Relaxed structures: Cr(110) on ThO2(110) (fluorite structure)

The metal film is strained to fit the substrate, and the learned potential PET-MAD placed it. DFT then relaxed the substrate's upper half and the film's two nearest planes, with the rest of the film rigid.

The substrate's slab alone (30 O and 15 Th atoms), relaxed in r2SCAN+rVV10:
45
Lattice="3.9505 5.5869 0 -7.901 5.5869 0 0 0 27.26" pbc="T T F"
O -5.926 4.272 5.5
O -1.975 4.272 5.5
O 1.975 4.272 5.5
O -5.926 6.902 5.5
O -1.975 6.902 5.5
O 1.975 6.902 5.5
Th 0.001 0.001 5.588
Th -3.95 5.588 5.588
Th 0.001 5.588 5.588
Th -1.975 2.794 7.338
Th 1.976 2.794 7.338
Th -1.975 8.381 7.338
O 0 1.381 7.403
O -3.95 4.206 7.403
O 0 4.206 7.403
O -3.95 6.968 7.403
O 0 6.968 7.403
O -3.95 9.793 7.403
Th 0 0 9.384
O -1.975 1.397 9.384
O -5.926 4.19 9.384
O -1.975 4.19 9.384
O 1.975 4.19 9.384
Th -3.95 5.587 9.384
Th 0 5.587 9.384
O -5.926 6.984 9.384
O -1.975 6.984 9.384
O 0 1.381 11.366
Th -1.974 2.794 11.431
Th 1.976 2.794 11.431
O -3.95 4.206 11.367
O 0 4.206 11.367
O -3.95 6.968 11.366
O 0.001 6.968 11.366
Th -1.975 8.381 11.431
O -3.95 9.793 11.367
Th 0.001 0.001 13.182
Th -3.949 5.588 13.182
Th 0.001 5.588 13.182
O -5.926 4.273 13.27
O -1.975 4.273 13.27
O 1.975 4.273 13.27
O -5.926 6.904 13.27
O -1.975 6.904 13.27
O 1.975 6.904 13.27

The strained film alone (48 Cr atoms), relaxed in r2SCAN+rVV10:
48
Lattice="3.9505 5.5869 0 -7.901 5.5869 0 0 0 27.26" pbc="T T F"
Cr -1.669 1.363 15.467
Cr 0.964 2.294 15.467
Cr -3.645 2.76 15.467
Cr -1.011 3.691 15.467
Cr -5.62 4.156 15.467
Cr 1.623 4.622 15.467
Cr -2.986 5.087 15.467
Cr -7.595 5.553 15.467
Cr -0.353 6.019 15.467
Cr -4.962 6.484 15.467
Cr -2.328 7.415 15.467
Cr -4.303 8.812 15.467
Cr -0.353 1.829 17.59
Cr -2.328 3.225 17.59
Cr 0.306 4.156 17.59
Cr -4.303 4.622 17.59
Cr 2.939 5.088 17.59
Cr -1.67 5.553 17.59
Cr -6.279 6.019 17.59
Cr 0.964 6.484 17.59
Cr -3.645 6.95 17.59
Cr -1.011 7.881 17.59
Cr -5.62 8.347 17.59
Cr -2.986 9.278 17.59
Cr -1.67 1.363 19.714
Cr 0.964 2.295 19.714
Cr -3.645 2.76 19.714
Cr -1.012 3.691 19.714
Cr -5.621 4.157 19.714
Cr 1.622 4.622 19.714
Cr -2.987 5.088 19.714
Cr -7.596 5.554 19.714
Cr -0.353 6.019 19.714
Cr -4.962 6.485 19.714
Cr -2.329 7.416 19.714
Cr -4.304 8.813 19.714
Cr -0.353 1.829 21.796
Cr -2.328 3.226 21.797
Cr 0.305 4.157 21.797
Cr -4.304 4.622 21.796
Cr 2.939 5.088 21.797
Cr -1.67 5.554 21.796
Cr -6.279 6.019 21.797
Cr 0.964 6.485 21.796
Cr -3.645 6.95 21.797
Cr -1.012 7.881 21.797
Cr -5.621 8.347 21.796
Cr -2.987 9.278 21.796
